Relaxed structures: P-3m1 Cs2PtC2(10-10) on Fm-3m BaF2(111)

4 cells of Cs2PtC2(10-10) on 7 of BaF2(111), with [1-21-6] along [2-31]; the film is strained by +2.1% and −4.1% in the plane and +0.6% along its normal. The learned potential PET-MAD placed the film on the substrate, for up to three pairs of terminations. DFT then relaxed up to 6 Å on each side of the interface, with the rest of the substrate held and the rest of the film rigid, and the same atoms of each slab alone.

The interface (42 Ba, 40 C, 40 Cs, 84 F and 20 Pt atoms), relaxed in r2SCAN+rVV10:
226
Lattice="-2.1762 11.3079 0 -8.7048 -7.5386 0 0 0 60.48" pbc="T T F"
F -6.528 -3.771 7.797
F -8.704 -0.002 7.797
F -4.352 -0.002 7.797
F -6.528 3.768 7.797
F -2.176 3.768 7.797
F -4.352 7.537 7.797
F -2.176 11.306 7.797
Ba -8.708 -2.518 8.622
Ba -4.355 -2.518 8.622
Ba -6.532 1.251 8.622
Ba -2.179 1.251 8.622
Ba -8.708 5.02 8.622
Ba -4.355 5.02 8.622
Ba -2.179 8.79 8.622
F -8.706 -5.029 9.53
F -6.529 -1.26 9.53
F -2.177 -1.26 9.53
F -8.706 2.509 9.53
F -4.353 2.509 9.53
F -6.529 6.278 9.53
F -2.177 6.278 9.53
F -8.704 -2.511 11.267
F -4.352 -2.511 11.267
F -6.528 1.258 11.267
F -2.175 1.258 11.267
F -8.704 5.028 11.267
F -4.352 5.028 11.267
F -2.175 8.797 11.267
Ba -8.709 -5.026 12.176
Ba -6.533 -1.257 12.176
Ba -2.181 -1.257 12.176
Ba -8.709 2.512 12.176
Ba -4.357 2.512 12.176
Ba -6.533 6.282 12.176
Ba -2.181 6.282 12.176
F -6.529 -3.769 13.077
F -8.705 0 13.077
F -4.352 0 13.077
F 0 0 13.077
F -6.529 3.769 13.077
F -2.176 3.769 13.077
F -4.352 7.539 13.077
F -8.705 -5.026 14.854
F -6.529 -1.256 14.854
F -2.176 -1.256 14.854
F -8.705 2.513 14.854
F -4.352 2.513 14.854
F -6.529 6.282 14.854
F -2.176 6.282 14.854
Ba -6.529 -3.769 15.743
Ba -8.705 0 15.743
Ba -4.352 0 15.743
Ba 0 0 15.743
Ba -6.529 3.769 15.743
Ba -2.176 3.769 15.743
Ba -4.352 7.539 15.743
F -8.705 -2.513 16.631
F -4.352 -2.513 16.631
F -6.529 1.256 16.631
F -2.176 1.256 16.631
F -8.705 5.026 16.631
F -4.352 5.026 16.631
F -2.176 8.795 16.631
F -6.529 -3.769 18.408
F -8.705 0 18.408
F -4.352 0 18.408
F 0 0 18.408
F -6.529 3.769 18.408
F -2.176 3.769 18.408
F -4.352 7.539 18.408
Ba -8.705 -2.513 19.296
Ba -4.352 -2.513 19.296
Ba -6.529 1.256 19.296
Ba -2.176 1.256 19.296
Ba -8.705 5.026 19.296
Ba -4.352 5.026 19.296
Ba -2.176 8.795 19.296
F -8.705 -5.026 20.185
F -6.529 -1.256 20.185
F -2.176 -1.256 20.185
F -8.705 2.513 20.185
F -4.352 2.513 20.185
F -6.529 6.282 20.185
F -2.176 6.282 20.185
F -8.705 -2.513 21.962
F -4.352 -2.513 21.962
F -6.529 1.256 21.962
F -2.176 1.256 21.962
F -8.705 5.026 21.962
F -4.352 5.026 21.962
F -2.176 8.795 21.962
Ba -2.187 -1.259 22.849
Ba -8.706 2.49 22.843
Ba -6.533 6.281 22.83
Ba -8.714 -5.014 22.868
Ba -6.528 -1.242 22.892
Ba -4.336 2.518 22.872
Ba -2.167 6.28 22.892
F -10.878 3.761 23.737
F -6.536 3.759 23.739
F -6.526 -3.762 23.761
F -8.705 -0.013 23.821
F -4.341 0.016 23.796
F -2.177 3.785 23.817
F -4.358 7.531 23.769
F -8.721 -5.018 25.501
F -2.184 -1.272 25.485
F -6.51 -1.213 25.547
F -8.7 2.455 25.486
F -4.336 2.544 25.525
F -6.536 6.262 25.46
F -2.182 6.295 25.564
Ba -6.574 3.761 26.34
Ba -2.169 11.264 26.336
Ba -6.515 -3.794 26.388
Ba -4.42 7.524 26.391
Ba -8.679 -0.001 26.524
Ba -4.287 0.047 26.46
Ba -2.169 3.811 26.513
F -8.752 5.008 27.113
F -8.623 -2.535 27.23
F -4.393 -2.479 27.171
F -2.068 1.279 27.202
F -2.231 8.773 27.213
F -6.463 1.285 27.294
F -4.431 5.015 27.266
Cs -8.917 -5.737 29.79
Cs -6.105 -1.536 29.756
Cs -5.639 3.567 29.919
Cs -2.858 7.942 29.989
Pt -1.477 4.876 31.243
C -3.699 -2.946 31.311
C -3.306 -1.748 31.289
C -9.044 -1.087 31.251
C -8.665 0.116 31.252
Pt -3.187 0.188 31.255
Pt -8.617 2.056 31.285
C -3.049 2.123 31.27
C -2.615 3.307 31.261
C -8.535 3.997 31.314
C -8.095 5.177 31.296
Pt -6.976 6.763 31.29
Cs -7.555 -3.712 33.031
Cs -5.919 0.92 33.024
Cs -4.293 5.686 33.024
Cs -2.657 10.476 33.025
Cs -3.924 -2.164 34.527
Cs -9.37 -0.248 34.492
Cs -2.332 2.574 34.503
Cs -7.766 4.458 34.517
Pt -8.646 -7.172 36.206
C -8.138 -5.356 36.201
C -7.51 -4.278 36.205
Pt -7.014 -2.461 36.206
C -6.506 -0.644 36.201
C -5.878 0.434 36.205
Pt -5.381 2.251 36.206
C -4.874 4.067 36.201
C -4.246 5.145 36.205
Pt -3.749 6.963 36.206
C -3.242 8.779 36.201
C -2.614 9.857 36.205
Cs -3.075 -0.028 37.839
Cs -8.515 1.857 37.839
Cs -1.442 4.684 37.839
Cs -6.883 6.569 37.839
Cs -8.203 -5.817 39.476
Cs -6.571 -1.106 39.476
Cs -4.939 3.606 39.476
Cs -3.307 8.318 39.476
Pt -4.293 -3.403 41.118
C -3.786 -1.587 41.113
Pt -9.734 -1.518 41.118
C -3.158 -0.509 41.116
C -9.226 0.298 41.113
Pt -2.661 1.309 41.118
C -8.598 1.376 41.116
C -2.154 3.125 41.113
Pt -8.102 3.193 41.118
C -1.526 4.203 41.116
C -7.594 5.01 41.113
C -6.966 6.088 41.116
Cs -7.427 -3.797 42.751
Cs -5.795 0.915 42.751
Cs -4.163 5.626 42.751
Cs -2.531 10.338 42.751
Cs -3.851 -2.048 44.387
Cs -9.291 -0.163 44.387
Cs -2.219 2.664 44.387
Cs -7.659 4.548 44.387
Pt -8.646 -7.172 46.03
C -8.138 -5.356 46.024
C -7.51 -4.278 46.028
Pt -7.014 -2.461 46.03
C -6.506 -0.644 46.024
C -5.878 0.434 46.028
Pt -5.381 2.251 46.03
C -4.874 4.067 46.024
C -4.246 5.145 46.028
Pt -3.749 6.963 46.03
C -3.242 8.779 46.024
C -2.614 9.857 46.028
Cs -3.075 -0.028 47.662
Cs -8.515 1.857 47.662
Cs -1.442 4.684 47.662
Cs -6.883 6.569 47.662
Cs -8.115 -5.798 49.231
Cs -6.482 -1.086 49.231
Cs -4.85 3.626 49.231
Cs -3.218 8.337 49.231
Pt -4.12 -3.036 50.947
C -3.497 -1.273 50.936
Pt -9.56 -1.152 50.947
C -3.094 -0.092 50.899
C -8.938 0.612 50.936
Pt -2.487 1.675 50.947
C -8.534 1.793 50.899
C -1.865 3.439 50.936
Pt -7.928 3.56 50.947
C -1.462 4.62 50.899
C -7.306 5.324 50.936
C -6.902 6.504 50.899
Cs -7.454 -3.87 52.504
Cs -5.822 0.841 52.504
Cs -4.19 5.553 52.504
Cs -2.558 10.264 52.504

The strained slab of P-3m1 Cs2PtC2(10-10) alone (40 C, 40 Cs and 20 Pt atoms), relaxed in r2SCAN+rVV10:
100
Lattice="-2.1762 11.3079 0 -8.7048 -7.5386 0 0 0 35.84" pbc="T T F"
Cs -9.021 -5.849 6.609
Cs -6.125 -1.574 6.608
Cs -5.755 3.577 6.609
Cs -2.861 7.85 6.606
C -3.673 -3.005 8.105
C -3.287 -1.805 8.094
C -9.115 -1.12 8.103
C -8.729 0.081 8.092
Pt -3.214 0.137 8.091
Pt -8.656 2.023 8.089
C -3.127 2.083 8.107
C -2.688 3.265 8.094
C -8.568 3.968 8.106
Pt -1.544 4.836 8.088
C -8.128 5.15 8.094
Pt -6.983 6.72 8.09
Cs -7.606 -3.795 9.837
Cs -5.958 0.911 9.837
Cs -4.34 5.63 9.838
Cs -2.693 10.332 9.838
Cs -3.971 -2.222 11.322
Cs -9.412 -0.339 11.322
Cs -2.374 2.501 11.317
Cs -7.814 4.388 11.317
Pt -8.695 -7.261 13.024
C -8.187 -5.445 13.018
C -7.559 -4.367 13.022
Pt -7.063 -2.55 13.024
C -6.555 -0.733 13.018
C -5.927 0.345 13.022
Pt -5.431 2.162 13.024
C -4.923 3.978 13.018
C -4.295 5.056 13.022
Pt -3.798 6.874 13.024
C -3.291 8.69 13.018
C -2.663 9.768 13.022
Cs -3.124 -0.117 14.656
Cs -8.564 1.768 14.656
Cs -1.492 4.595 14.656
Cs -6.932 6.48 14.656
Cs -8.252 -5.906 16.293
Cs -6.62 -1.194 16.293
Cs -4.988 3.517 16.293
Cs -3.356 8.229 16.293
Pt -4.342 -3.492 17.935
C -3.835 -1.676 17.93
Pt -9.783 -1.607 17.935
C -3.207 -0.598 17.933
C -9.275 0.209 17.93
Pt -2.71 1.22 17.935
C -8.648 1.287 17.933
C -2.203 3.036 17.93
Pt -8.151 3.104 17.935
C -1.575 4.114 17.933
C -7.643 4.921 17.93
C -7.015 5.999 17.933
Cs -7.476 -3.886 19.568
Cs -5.844 0.826 19.568
Cs -4.212 5.537 19.568
Cs -2.58 10.249 19.568
Cs -3.9 -2.137 21.204
Cs -9.34 -0.252 21.204
Cs -2.268 2.575 21.204
Cs -7.708 4.459 21.204
Pt -8.695 -7.261 22.847
C -8.187 -5.445 22.841
C -7.559 -4.367 22.845
Pt -7.063 -2.55 22.847
C -6.555 -0.733 22.841
C -5.927 0.345 22.845
Pt -5.431 2.162 22.847
C -4.923 3.978 22.841
C -4.295 5.056 22.845
Pt -3.798 6.874 22.847
C -3.291 8.69 22.841
C -2.663 9.768 22.845
Cs -3.124 -0.117 24.479
Cs -8.564 1.768 24.479
Cs -1.492 4.595 24.479
Cs -6.932 6.48 24.479
Cs -8.164 -5.887 26.049
Cs -6.532 -1.175 26.049
Cs -4.899 3.537 26.049
Cs -3.267 8.248 26.049
C -3.143 -0.181 27.716
C -8.583 1.704 27.716
C -1.511 4.531 27.716
C -6.951 6.415 27.716
Pt -4.169 -3.125 27.764
C -3.546 -1.361 27.754
Pt -9.609 -1.241 27.764
C -8.987 0.523 27.754
Pt -2.537 1.586 27.764
C -1.914 3.35 27.754
Pt -7.977 3.471 27.764
C -7.355 5.235 27.754
Cs -7.503 -3.959 29.321
Cs -5.871 0.752 29.321
Cs -4.239 5.464 29.321
Cs -2.607 10.175 29.321
